Relaxed structures from a DFT study of B on C's site at the Si core of the basal 90° Shockley partial in SiC (P63mc)

They can include metastable forms and reference structures, such as a clean host or a free molecule. Learned potentials proposed many of the starting structures, and made any amorphous part.

The defect in the dipole's cell (BC447Si448, charge +1), relaxed in r2SCAN:
896
Lattice="19.5304 -20.1947 -1.4829 17.7455 20.1947 1.5496 0 0 12.3107" pbc="T T T"
C 7.008 -2.978 -0.084
Si 5.33 -2.254 -0.102
C 19.096 -17.969 -0.026
Si 20.9 -17.346 -0.029
C 20.982 -15.452 -0.007
C 15.689 -15.409 -0.004
Si 17.467 -14.792 -0.002
Si 22.776 -14.83 -0.002
C 17.501 -12.902 0.017
C 22.814 -12.925 0.022
Si 15.74 -12.266 0.018
Si 21.042 -12.288 0.022
Si 26.389 -12.323 0.044
C 10.43 -10.409 0.026
C 15.737 -10.39 0.035
C 21.051 -10.393 0.039
C 26.397 -10.406 0.049
Si 13.964 -9.771 0.035
Si 19.273 -9.759 0.041
Si 24.616 -9.759 0.047
C 8.647 -7.948 0.005
Si 10.42 -7.352 0.038
C 31.799 -5.317 0.036
Si 6.932 -4.851 -0.032
Si 28.16 -4.621 0.023
C 33.701 -2.799 0.008
C 28.13 -2.681 -0.02
Si 31.918 -2.154 0.006
C 13.942 -7.895 0.052
C 19.25 -7.863 0.058
C 24.609 -7.843 0.059
C 29.97 -7.836 0.05
Si 15.697 -7.254 0.06
Si 21.022 -7.234 0.062
Si 26.391 -7.199 0.06
C 10.411 -5.504 0.062
C 15.645 -5.372 0.083
C 20.969 -5.341 0.08
C 26.369 -5.283 0.069
Si 12.138 -4.815 0.084
Si 17.393 -4.726 0.086
Si 22.738 -4.7 0.084
C 12.084 -2.931 0.13
C 17.281 -2.834 0.107
C 22.628 -2.803 0.109
Si 15.484 -2.218 0.12
Si 20.798 -2.19 0.107
Si 26.222 -2.116 0.089
C 15.262 -0.333 0.147
C 20.593 -0.305 0.127
Si 18.78 0.322 0.121
Si 10.32 -2.406 0.156
C 25.848 -0.242 0.205
Si 13.432 0.279 0.195
Si 24.051 0.366 0.153
C 9.898 -0.573 0.453
C 8.309 -0.559 1.101
C 4.432 -2.875 1.449
Si 7.888 -2.391 1.442
C 2.925 -0.319 1.417
B 29.044 -0.191 1.373
Si 4.757 0.291 1.368
C 4.936 2.181 1.432
Si 6.778 2.764 1.438
Si 18.247 -17.328 1.516
C 23.656 -15.474 1.533
C 18.328 -15.438 1.534
Si 14.843 -14.758 1.541
Si 20.112 -14.811 1.536
Si 7.765 -7.347 1.538
C 7.778 -5.492 1.521
C 30.942 -2.743 1.547
Si 2.708 -2.214 1.454
Si 34.652 -2.184 1.536
Si 29.081 -2.147 1.537
C 34.859 -0.288 1.506
Si 36.675 0.335 1.51
Si 31.375 0.477 1.502
C 31.571 2.328 1.524
Si 33.365 2.907 1.528
Si 28.198 3.019 1.519
C 6.82 4.672 1.494
Si 29.955 5.466 1.546
Si 10.429 10.428 1.543
C 15.797 12.31 1.533
C 21.098 12.283 1.534
Si 17.582 12.932 1.53
Si 22.87 12.888 1.535
Si 12.236 12.969 1.532
C 17.638 14.826 1.51
C 22.906 14.764 1.512
Si 14.084 15.488 1.51
Si 19.43 15.452 1.503
C 19.545 17.35 1.474
Si 17.801 17.995 1.478
C 25.488 -12.951 1.576
C 14.86 -12.883 1.556
C 20.151 -12.913 1.557
Si 13.094 -12.259 1.557
Si 18.386 -12.278 1.559
Si 23.712 -12.301 1.567
C 13.089 -10.398 1.57
C 18.389 -10.391 1.576
C 23.723 -10.397 1.582
Si 11.314 -9.798 1.567
Si 16.615 -9.759 1.578
Si 21.942 -9.759 1.582
Si 27.29 -9.76 1.592
C 11.302 -7.939 1.577
C 16.588 -7.871 1.596
C 21.926 -7.854 1.598
C 27.291 -7.834 1.597
Si 13.054 -7.292 1.593
Si 18.352 -7.241 1.6
Si 23.704 -7.219 1.601
Si 29.075 -7.19 1.588
C 13.019 -5.42 1.619
C 18.296 -5.354 1.62
C 23.665 -5.317 1.618
C 29.078 -5.258 1.577
Si 9.541 -4.915 1.602
Si 14.753 -4.749 1.626
Si 20.055 -4.716 1.623
Si 25.446 -4.665 1.62
Si 30.901 -4.665 1.569
C 19.939 -2.822 1.643
C 25.366 -2.754 1.65
Si 18.129 -2.202 1.647
C 10.513 2.084 1.648
C 15.946 2.201 1.645
C 21.268 2.227 1.635
C 26.49 2.34 1.607
Si 12.308 2.767 1.645
Si 17.708 2.836 1.633
Si 23.002 2.877 1.629
C 12.24 4.67 1.602
C 17.621 4.725 1.605
C 22.932 4.758 1.602
C 28.192 4.863 1.55
Si 8.628 5.282 1.56
Si 14.024 5.329 1.6
Si 19.384 5.365 1.6
Si 24.672 5.431 1.591
C 8.636 7.213 1.554
C 13.994 7.237 1.577
C 19.343 7.257 1.579
C 24.648 7.299 1.577
C 29.957 7.329 1.565
Si 12.206 7.859 1.568
Si 17.56 7.879 1.575
Si 22.872 7.895 1.576
Si 28.183 7.931 1.566
C 12.207 9.773 1.551
C 17.551 9.771 1.556
C 22.858 9.766 1.561
Si 15.776 10.406 1.551
Si 21.089 10.397 1.555
Si 26.397 10.385 1.565
C 9.556 -3.085 1.666
C 14.653 -2.857 1.657
Si 12.868 -2.259 1.679
Si 23.5 -2.169 1.651
C 17.931 -0.317 1.661
C 23.262 -0.284 1.696
Si 16.113 0.309 1.676
Si 21.441 0.336 1.668
Si 26.702 0.495 1.684
C 12.581 -0.377 1.761
Si 10.707 0.185 1.891
Si 7.491 0.206 2.748
C 5.616 -0.361 2.878
Si 20.902 -17.345 3.048
Si 6.932 -4.851 3.045
C 7.008 -2.978 2.994
Si 5.33 -2.254 2.976
C 32.208 -0.251 3.01
Si 2.069 0.32 2.964
Si 34.032 0.36 3.038
Si 29.106 0.639 3.044
C 7.685 2.103 2.968
C 2.237 2.212 2.986
Si 4.055 2.824 2.979
Si 5.931 5.327 3.034
C 14.966 14.845 3.049
C 20.285 14.808 3.047
Si 22.067 15.423 3.042
Si 16.771 15.466 3.045
C 16.879 17.366 3.021
C 19.1 -17.969 3.051
C 20.983 -15.452 3.071
C 15.693 -15.416 3.075
Si 17.469 -14.794 3.077
Si 22.777 -14.83 3.076
C 17.501 -12.903 3.095
C 22.814 -12.925 3.101
Si 15.74 -12.266 3.098
Si 21.043 -12.287 3.1
Si 26.389 -12.323 3.123
C 10.429 -10.408 3.103
C 15.737 -10.39 3.113
C 21.052 -10.392 3.117
C 26.397 -10.405 3.128
Si 13.964 -9.771 3.113
Si 19.273 -9.759 3.119
Si 24.617 -9.758 3.125
C 8.647 -7.947 3.083
C 13.942 -7.895 3.13
C 19.25 -7.863 3.136
C 24.611 -7.842 3.137
C 29.97 -7.836 3.129
Si 10.419 -7.351 3.116
Si 15.697 -7.254 3.138
Si 21.022 -7.233 3.14
Si 26.393 -7.199 3.139
C 10.411 -5.504 3.139
C 31.802 -5.318 3.107
Si 28.171 -4.629 3.132
C 33.713 -2.804 3.079
C 28.154 -2.692 3.127
Si 31.939 -2.154 3.066
C 34.199 2.248 3.062
C 29.01 2.437 3.103
Si 9.547 2.689 3.139
Si 30.792 2.992 3.088
C 9.53 4.623 3.118
C 14.94 4.708 3.145
C 20.284 4.736 3.142
C 25.566 4.816 3.122
C 30.815 4.843 3.092
Si 11.323 5.292 3.131
Si 16.713 5.352 3.139
Si 22.036 5.381 3.136
Si 27.31 5.474 3.095
C 11.312 7.216 3.109
C 16.674 7.251 3.117
C 22 7.266 3.117
C 27.3 7.331 3.102
Si 9.531 7.857 3.094
Si 14.886 7.87 3.112
Si 20.222 7.883 3.114
Si 25.523 7.917 3.11
C 9.536 9.78 3.082
C 14.882 9.771 3.093
C 20.208 9.767 3.097
C 25.512 9.775 3.105
Si 13.104 10.412 3.087
Si 18.438 10.403 3.091
Si 23.738 10.388 3.097
C 13.123 12.326 3.071
C 18.456 12.3 3.071
C 23.738 12.26 3.079
Si 14.916 12.944 3.068
Si 20.232 12.918 3.069
C 15.645 -5.372 3.161
C 20.97 -5.341 3.158
C 26.375 -5.282 3.152
Si 12.138 -4.815 3.161
Si 17.393 -4.726 3.163
Si 22.738 -4.7 3.162
C 12.084 -2.931 3.208
C 17.28 -2.834 3.184
C 22.629 -2.804 3.184
Si 10.319 -2.406 3.234
Si 15.484 -2.218 3.197
Si 20.8 -2.192 3.182
Si 26.271 -2.115 3.192
C 15.261 -0.333 3.224
C 20.598 -0.307 3.198
Si 18.783 0.322 3.195
Si 24.126 0.38 3.22
C 13.251 2.17 3.196
C 18.618 2.214 3.174
C 23.903 2.258 3.167
Si 15.025 2.817 3.179
Si 20.368 2.85 3.167
Si 25.608 2.953 3.156
C 26.054 -0.211 3.285
Si 13.432 0.279 3.272
C 9.897 -0.573 3.53
C 8.308 -0.559 4.179
Si 4.756 0.291 4.445
C 4.432 -2.875 4.527
Si 7.888 -2.391 4.519
Si 2.708 -2.214 4.531
C 2.925 -0.319 4.494
C 29.693 -0.215 4.51
C 4.936 2.181 4.509
Si 6.778 2.764 4.516
C 19.546 17.35 4.55
C 17.997 19.892 4.529
Si 18.251 -17.329 4.596
C 23.656 -15.474 4.611
C 18.33 -15.439 4.612
Si 14.839 -14.764 4.618
Si 20.113 -14.811 4.614
C 14.859 -12.886 4.633
C 20.152 -12.913 4.635
Si 13.095 -12.259 4.636
Si 18.386 -12.279 4.637
Si 23.713 -12.3 4.645
C 13.089 -10.397 4.649
Si 11.314 -9.798 4.645
Si 7.765 -7.347 4.616
C 7.777 -5.492 4.599
Si 30.923 -4.676 4.649
C 30.998 -2.769 4.626
Si 34.659 -2.186 4.612
Si 29.212 -2.092 4.603
C 34.868 -0.289 4.581
Si 36.68 0.335 4.587
Si 31.472 0.393 4.582
C 31.598 2.285 4.607
Si 33.375 2.895 4.611
C 6.82 4.672 4.572
C 28.183 4.893 4.636
Si 8.628 5.282 4.638
Si 29.952 5.474 4.637
C 8.636 7.213 4.632
C 24.649 7.298 4.649
C 29.957 7.335 4.645
Si 12.206 7.859 4.646
Si 28.181 7.933 4.645
C 12.207 9.773 4.628
C 17.551 9.77 4.633
C 22.858 9.766 4.638
Si 10.429 10.427 4.621
Si 15.776 10.406 4.628
Si 21.089 10.397 4.632
Si 26.397 10.386 4.643
C 15.797 12.31 4.609
C 21.098 12.283 4.612
Si 17.582 12.931 4.606
Si 22.87 12.889 4.613
Si 12.237 12.968 4.606
C 17.638 14.826 4.586
C 22.905 14.765 4.59
Si 14.089 15.485 4.585
Si 19.43 15.452 4.58
Si 17.802 17.995 4.553
C 25.488 -12.951 4.654
C 18.389 -10.392 4.654
C 23.724 -10.395 4.66
Si 16.615 -9.759 4.656
Si 21.942 -9.758 4.66
Si 27.29 -9.759 4.67
C 11.302 -7.939 4.655
C 16.589 -7.871 4.674
C 21.927 -7.853 4.676
C 27.294 -7.831 4.676
Si 13.054 -7.292 4.67
Si 18.352 -7.241 4.678
Si 23.706 -7.217 4.679
Si 29.08 -7.192 4.671
C 13.019 -5.42 4.696
C 18.296 -5.354 4.698
C 23.666 -5.315 4.695
C 29.095 -5.263 4.665
Si 9.54 -4.915 4.68
Si 14.753 -4.749 4.704
Si 20.055 -4.715 4.7
Si 25.445 -4.657 4.696
C 9.556 -3.085 4.744
C 14.653 -2.857 4.734
C 19.939 -2.822 4.718
C 25.363 -2.746 4.721
Si 18.13 -2.202 4.723
Si 23.503 -2.166 4.721
C 17.931 -0.317 4.734
C 23.287 -0.28 4.746
Si 21.452 0.338 4.727
C 10.513 2.084 4.726
C 15.946 2.201 4.721
C 21.269 2.227 4.705
C 26.449 2.393 4.714
Si 12.308 2.767 4.723
Si 17.708 2.836 4.708
Si 23.005 2.875 4.704
Si 28.167 3.06 4.655
C 12.24 4.67 4.68
C 17.621 4.725 4.682
C 22.933 4.757 4.675
Si 14.024 5.329 4.678
Si 19.384 5.364 4.676
Si 24.673 5.428 4.662
C 13.994 7.237 4.654
C 19.343 7.257 4.656
Si 17.56 7.879 4.653
Si 22.872 7.894 4.652
Si 12.868 -2.259 4.756
C 12.581 -0.377 4.838
Si 16.113 0.309 4.752
Si 26.681 0.556 4.949
Si 10.707 0.185 4.969
Si 7.491 0.206 5.826
C 5.615 -0.361 5.956
Si 2.069 0.32 6.043
Si 28.851 0.566 5.958
C 7.685 2.103 6.046
C 19.103 -17.969 6.132
Si 20.902 -17.346 6.127
C 20.984 -15.452 6.149
Si 6.932 -4.851 6.123
C 7.008 -2.978 6.071
Si 5.329 -2.254 6.054
C 32.265 -0.269 6.11
Si 34.054 0.352 6.131
C 2.238 2.212 6.065
C 34.211 2.242 6.144
C 29.023 2.411 6.148
Si 4.055 2.824 6.057
Si 5.931 5.328 6.112
C 13.124 12.326 6.148
C 18.455 12.3 6.149
Si 14.917 12.942 6.145
Si 20.232 12.919 6.146
C 14.969 14.842 6.126
C 20.285 14.808 6.124
Si 22.067 15.423 6.12
Si 16.773 15.465 6.121
C 16.885 17.364 6.097
C 15.691 -15.42 6.151
Si 17.467 -14.797 6.154
Si 22.777 -14.83 6.154
C 17.5 -12.905 6.172
C 22.814 -12.925 6.178
Si 15.74 -12.268 6.175
Si 21.043 -12.287 6.178
Si 26.389 -12.322 6.2
C 10.429 -10.406 6.181
C 15.737 -10.391 6.191
C 21.052 -10.392 6.195
C 26.398 -10.404 6.206
Si 13.965 -9.77 6.191
Si 19.273 -9.759 6.197
Si 24.619 -9.755 6.202
C 8.647 -7.947 6.16
C 13.942 -7.894 6.207
C 19.251 -7.863 6.214
C 24.615 -7.836 6.215
C 29.974 -7.838 6.21
Si 10.419 -7.352 6.194
Si 15.697 -7.254 6.215
Si 21.022 -7.232 6.217
Si 26.398 -7.189 6.216
C 10.411 -5.504 6.217
C 15.645 -5.372 6.238
C 20.97 -5.34 6.235
C 26.383 -5.263 6.227
C 31.811 -5.323 6.19
Si 12.138 -4.815 6.239
Si 17.393 -4.726 6.241
Si 22.738 -4.697 6.238
Si 28.179 -4.594 6.195
C 33.734 -2.815 6.16
C 28.174 -2.607 6.167
Si 31.971 -2.16 6.155
C 18.616 2.214 6.249
Si 9.547 2.689 6.216
Si 20.366 2.85 6.242
Si 25.572 2.978 6.244
Si 30.779 2.961 6.152
C 9.53 4.623 6.195
C 14.941 4.708 6.222
C 20.283 4.735 6.218
C 25.55 4.837 6.208
C 30.818 4.829 6.164
Si 11.323 5.292 6.209
Si 16.714 5.352 6.217
Si 22.036 5.382 6.212
Si 27.299 5.486 6.18
C 11.312 7.216 6.187
C 16.674 7.251 6.195
C 22 7.267 6.193
C 27.296 7.339 6.183
Si 9.531 7.858 6.172
Si 14.887 7.87 6.19
Si 20.222 7.883 6.191
Si 25.519 7.92 6.187
C 9.537 9.78 6.16
C 14.883 9.771 6.17
C 20.208 9.767 6.174
C 25.51 9.778 6.182
Si 13.105 10.412 6.164
Si 18.438 10.403 6.169
Si 23.736 10.389 6.175
C 23.737 12.261 6.157
C 12.084 -2.931 6.286
C 17.281 -2.834 6.261
C 22.629 -2.799 6.256
Si 10.319 -2.406 6.312
Si 15.484 -2.218 6.274
Si 20.8 -2.189 6.256
Si 26.231 -2.086 6.269
C 15.262 -0.333 6.301
C 20.602 -0.304 6.264
Si 13.432 0.279 6.35
Si 18.784 0.323 6.266
Si 24.066 0.369 6.32
C 13.251 2.17 6.274
C 23.876 2.258 6.252
Si 15.025 2.817 6.256
C 25.86 -0.225 6.412
C 9.897 -0.573 6.608
C 8.308 -0.559 7.256
C 29.632 -0.196 7.495
Si 4.755 0.291 7.524
C 4.431 -2.875 7.605
Si 7.888 -2.391 7.597
Si 2.707 -2.214 7.611
C 2.922 -0.319 7.574
Si 31.419 0.388 7.62
C 4.936 2.181 7.588
Si 6.778 2.764 7.594
C 6.82 4.672 7.65
C 19.547 17.349 7.628
Si 17.804 17.995 7.632
C 17.998 19.892 7.609
Si 18.246 -17.33 7.672
C 23.656 -15.475 7.689
C 18.328 -15.44 7.689
Si 14.835 -14.769 7.691
Si 20.112 -14.812 7.691
C 25.487 -12.951 7.732
C 14.858 -12.888 7.71
C 20.151 -12.914 7.712
Si 13.094 -12.26 7.711
Si 18.385 -12.28 7.714
Si 23.712 -12.3 7.722
C 13.089 -10.398 7.726
C 18.389 -10.392 7.731
C 23.724 -10.394 7.737
Si 11.314 -9.798 7.723
Si 16.615 -9.759 7.733
Si 21.942 -9.758 7.737
Si 27.291 -9.757 7.747
C 11.302 -7.939 7.733
Si 7.765 -7.347 7.693
Si 13.054 -7.292 7.748
Si 29.079 -7.184 7.745
C 7.777 -5.492 7.677
C 29.091 -5.245 7.734
Si 30.921 -4.668 7.725
C 30.995 -2.762 7.7
Si 34.666 -2.188 7.695
Si 29.208 -2.058 7.671
C 34.882 -0.292 7.672
Si 36.684 0.334 7.672
C 31.592 2.278 7.675
Si 33.367 2.888 7.684
Si 28.166 3.036 7.696
C 28.18 4.881 7.704
Si 8.628 5.282 7.716
Si 24.661 5.441 7.742
Si 29.95 5.464 7.705
C 8.636 7.213 7.71
C 13.995 7.237 7.732
C 19.344 7.257 7.734
C 24.644 7.307 7.729
C 29.955 7.33 7.72
Si 12.206 7.859 7.724
Si 17.561 7.878 7.73
Si 22.869 7.898 7.73
Si 28.181 7.935 7.722
C 12.208 9.773 7.706
C 17.551 9.77 7.711
C 22.855 9.768 7.716
Si 10.43 10.427 7.7
Si 15.776 10.405 7.706
Si 21.087 10.398 7.71
Si 26.396 10.386 7.721
C 15.797 12.309 7.687
C 21.097 12.285 7.69
Si 17.582 12.931 7.684
Si 22.869 12.889 7.691
Si 12.241 12.966 7.687
C 17.639 14.825 7.664
C 22.905 14.765 7.667
Si 14.097 15.479 7.665
Si 19.431 15.452 7.658
C 16.589 -7.871 7.751
C 21.927 -7.853 7.753
C 27.295 -7.827 7.752
Si 18.352 -7.241 7.755
Si 23.705 -7.216 7.756
C 13.019 -5.42 7.774
C 18.296 -5.353 7.775
C 23.664 -5.314 7.772
Si 9.54 -4.915 7.757
Si 14.753 -4.749 7.782
Si 20.054 -4.714 7.777
Si 25.443 -4.655 7.774
C 9.556 -3.085 7.822
C 14.654 -2.857 7.812
C 19.94 -2.82 7.794
C 25.352 -2.753 7.799
Si 12.869 -2.258 7.834
Si 18.13 -2.201 7.8
Si 23.487 -2.162 7.801
C 17.933 -0.315 7.81
C 23.223 -0.282 7.838
Si 16.115 0.309 7.829
Si 21.424 0.338 7.813
C 10.513 2.084 7.803
C 15.946 2.201 7.799
C 21.254 2.228 7.786
C 26.433 2.394 7.78
Si 12.308 2.767 7.8
Si 17.709 2.836 7.786
Si 22.987 2.879 7.782
C 12.241 4.67 7.757
C 17.621 4.725 7.76
C 22.925 4.761 7.755
Si 14.025 5.329 7.755
Si 19.385 5.364 7.754
C 12.582 -0.377 7.916
Si 10.708 0.185 8.047
Si 26.622 0.547 8
Si 7.491 0.206 8.903
C 5.616 -0.361 9.034
Si 28.824 0.549 8.974
C 7.008 -2.978 9.149
Si 5.329 -2.254 9.131
Si 2.066 0.32 9.125
C 7.685 2.103 9.123
C 2.237 2.211 9.145
Si 4.055 2.824 9.136
C 19.095 -17.97 9.211
Si 20.898 -17.346 9.205
C 20.981 -15.453 9.227
C 15.688 -15.42 9.227
Si 17.464 -14.797 9.23
Si 22.776 -14.83 9.231
C 17.499 -12.905 9.249
C 8.647 -7.948 9.238
Si 6.932 -4.851 9.201
C 33.726 -2.812 9.237
C 28.162 -2.611 9.235
Si 31.959 -2.156 9.23
C 32.231 -0.264 9.172
Si 34.029 0.351 9.201
C 34.205 2.241 9.22
C 29.007 2.399 9.207
Si 30.767 2.952 9.214
C 30.813 4.823 9.237
Si 5.93 5.327 9.19
Si 27.297 5.486 9.246
Si 9.531 7.857 9.249
C 9.536 9.78 9.238
C 14.883 9.77 9.248
Si 13.106 10.411 9.243
Si 18.437 10.403 9.247
C 13.126 12.324 9.228
C 18.455 12.3 9.227
C 23.737 12.261 9.234
Si 14.918 12.941 9.224
Si 20.231 12.919 9.225
C 14.972 14.839 9.207
C 20.284 14.808 9.203
Si 22.066 15.423 9.198
Si 16.775 15.463 9.201
C 16.889 17.362 9.178
C 22.814 -12.925 9.255
Si 15.739 -12.268 9.251
Si 21.042 -12.288 9.255
Si 26.389 -12.322 9.278
C 10.429 -10.409 9.259
C 15.737 -10.391 9.268
C 21.051 -10.393 9.272
C 26.398 -10.404 9.282
Si 13.964 -9.771 9.268
Si 19.273 -9.759 9.274
Si 24.618 -9.755 9.28
C 13.942 -7.895 9.285
C 19.25 -7.863 9.291
C 24.613 -7.837 9.292
C 29.972 -7.837 9.283
Si 10.419 -7.352 9.271
Si 15.697 -7.254 9.293
Si 21.021 -7.233 9.295
Si 26.397 -7.19 9.293
C 10.411 -5.504 9.295
C 15.646 -5.371 9.316
C 20.967 -5.34 9.312
C 26.38 -5.267 9.303
C 31.808 -5.321 9.266
Si 12.138 -4.815 9.317
Si 17.394 -4.725 9.318
Si 22.735 -4.699 9.316
Si 28.174 -4.592 9.268
C 17.282 -2.833 9.339
C 22.621 -2.802 9.336
Si 20.794 -2.188 9.336
Si 26.219 -2.088 9.34
Si 18.777 0.323 9.35
C 18.613 2.214 9.33
C 23.865 2.261 9.325
Si 9.547 2.689 9.294
Si 15.026 2.817 9.334
Si 20.363 2.851 9.323
Si 25.558 2.988 9.305
C 9.53 4.623 9.273
C 14.941 4.708 9.3
C 20.282 4.736 9.298
C 25.545 4.844 9.279
Si 11.323 5.292 9.287
Si 16.715 5.352 9.295
Si 22.034 5.383 9.292
C 11.312 7.216 9.265
C 16.675 7.25 9.273
C 22 7.268 9.273
C 27.295 7.34 9.257
Si 14.887 7.87 9.268
Si 20.222 7.884 9.27
Si 25.519 7.92 9.266
C 20.208 9.767 9.252
C 25.51 9.778 9.261
Si 23.736 10.39 9.253
C 12.084 -2.931 9.363
Si 10.32 -2.406 9.389
Si 15.485 -2.217 9.352
C 15.264 -0.333 9.379
C 20.584 -0.304 9.352
Si 13.433 0.279 9.427
Si 24.034 0.369 9.389
C 13.251 2.17 9.352
C 25.818 -0.228 9.471
C 9.897 -0.573 9.686
C 8.309 -0.559 10.334
C 29.61 -0.213 10.53
Si 4.756 0.291 10.602
C 4.431 -2.875 10.683
Si 7.888 -2.391 10.675
Si 2.708 -2.214 10.688
Si 29.189 -2.075 10.746
C 2.925 -0.319 10.652
Si 31.384 0.39 10.681
C 4.936 2.181 10.665
C 31.584 2.278 10.745
Si 6.778 2.764 10.672
Si 28.155 3.053 10.744
C 6.82 4.672 10.727
C 17.638 14.825 10.744
C 22.905 14.765 10.745
Si 14.093 15.482 10.742
Si 19.43 15.452 10.737
C 19.545 17.35 10.708
Si 17.801 17.995 10.713
C 17.993 19.892 10.696
Si 18.24 -17.33 10.751
C 23.656 -15.475 10.766
C 18.325 -15.44 10.767
Si 14.837 -14.763 10.767
Si 20.11 -14.812 10.769
C 25.487 -12.951 10.809
C 14.859 -12.885 10.787
C 20.15 -12.914 10.79
Si 13.094 -12.261 10.788
Si 18.385 -12.279 10.791
Si 23.712 -12.301 10.8
C 13.089 -10.398 10.803
C 18.389 -10.392 10.809
C 23.723 -10.396 10.814
Si 11.314 -9.799 10.8
Si 16.615 -9.759 10.81
Si 21.941 -9.759 10.814
Si 27.29 -9.759 10.824
C 11.302 -7.94 10.81
C 16.589 -7.871 10.829
C 21.925 -7.855 10.83
C 27.293 -7.831 10.829
Si 7.765 -7.347 10.771
Si 13.054 -7.292 10.826
Si 18.352 -7.241 10.833
Si 23.703 -7.219 10.834
Si 29.078 -7.19 10.818
C 7.778 -5.492 10.754
C 23.66 -5.319 10.849
C 29.088 -5.259 10.804
Si 9.541 -4.915 10.835
Si 25.438 -4.664 10.848
Si 30.914 -4.671 10.801
C 30.981 -2.766 10.776
Si 34.649 -2.186 10.775
C 34.842 -0.288 10.757
Si 36.667 0.335 10.753
C 26.418 2.416 10.836
Si 33.359 2.888 10.755
C 12.241 4.67 10.835
C 17.621 4.725 10.839
C 22.929 4.76 10.836
C 28.177 4.891 10.771
Si 8.628 5.282 10.793
Si 14.024 5.329 10.833
Si 19.384 5.364 10.834
Si 24.668 5.434 10.825
Si 29.949 5.468 10.776
C 8.636 7.213 10.787
C 13.995 7.237 10.81
C 19.343 7.257 10.812
C 24.647 7.302 10.811
C 29.956 7.331 10.796
Si 12.206 7.859 10.802
Si 17.561 7.879 10.809
Si 22.871 7.896 10.809
Si 28.181 7.931 10.799
C 12.208 9.773 10.784
C 17.551 9.77 10.789
C 22.857 9.767 10.794
Si 10.43 10.428 10.775
Si 15.776 10.406 10.785
Si 21.088 10.398 10.788
Si 26.396 10.386 10.799
C 15.797 12.31 10.767
C 21.098 12.284 10.768
Si 17.582 12.931 10.763
Si 22.869 12.889 10.768
Si 12.24 12.967 10.764
C 13.019 -5.42 10.851
C 18.296 -5.353 10.853
Si 14.753 -4.749 10.859
Si 20.055 -4.715 10.856
C 9.556 -3.085 10.899
C 14.654 -2.857 10.889
C 19.94 -2.821 10.876
C 25.34 -2.762 10.87
Si 12.869 -2.258 10.912
Si 18.13 -2.201 10.88
Si 23.483 -2.165 10.878
C 17.931 -0.316 10.893
C 23.22 -0.283 10.922
Si 16.114 0.309 10.909
Si 21.421 0.337 10.896
C 10.514 2.084 10.881
C 15.946 2.201 10.878
C 21.258 2.228 10.868
Si 12.308 2.767 10.878
Si 17.708 2.836 10.866
Si 22.993 2.878 10.863
C 12.582 -0.377 10.994
Si 26.581 0.565 11.005
Si 10.708 0.185 11.124
Si 28.734 0.607 11.92
Si 7.492 0.206 11.981
C 5.617 -0.361 12.111
Si 2.067 0.32 12.199
C 7.686 2.103 12.201
C 2.237 2.211 12.221
Si 4.055 2.824 12.212
C 32.134 -0.251 12.28
Si 33.997 0.36 12.293
C 34.189 2.246 12.3
C 29.01 2.425 12.25
Si 30.764 2.969 12.272
C 30.814 4.833 12.311
Si 5.93 5.327 12.267
Si 27.307 5.473 12.329
C 11.312 7.216 12.342
C 27.299 7.33 12.338
Si 9.531 7.858 12.327
Si 14.886 7.87 12.346
Si 20.222 7.883 12.348
Si 25.522 7.917 12.346
C 9.536 9.78 12.315
C 14.882 9.771 12.326
C 20.208 9.767 12.33
C 25.512 9.775 12.339
Si 13.104 10.412 12.321
Si 18.438 10.403 12.325
Si 23.737 10.388 12.33
C 13.123 12.327 12.306
C 18.455 12.3 12.305
C 23.738 12.26 12.312
Si 14.916 12.944 12.303
Si 20.232 12.919 12.303
C 14.966 14.844 12.287
C 20.285 14.808 12.28
Si 22.067 15.423 12.276
Si 16.77 15.466 12.28
C 16.878 17.367 12.258
C 13.251 2.17 12.43
C 18.616 2.214 12.409
C 23.885 2.257 12.408
Si 9.547 2.689 12.372
Si 15.025 2.817 12.412
Si 20.366 2.85 12.403
Si 25.585 2.969 12.384
C 9.53 4.623 12.35
C 14.94 4.708 12.378
C 20.283 4.736 12.377
C 25.557 4.828 12.369
Si 11.323 5.292 12.364
Si 16.714 5.352 12.373
Si 22.036 5.382 12.371
C 16.674 7.251 12.35
C 22 7.267 12.351
C 17.995 19.892 13.766
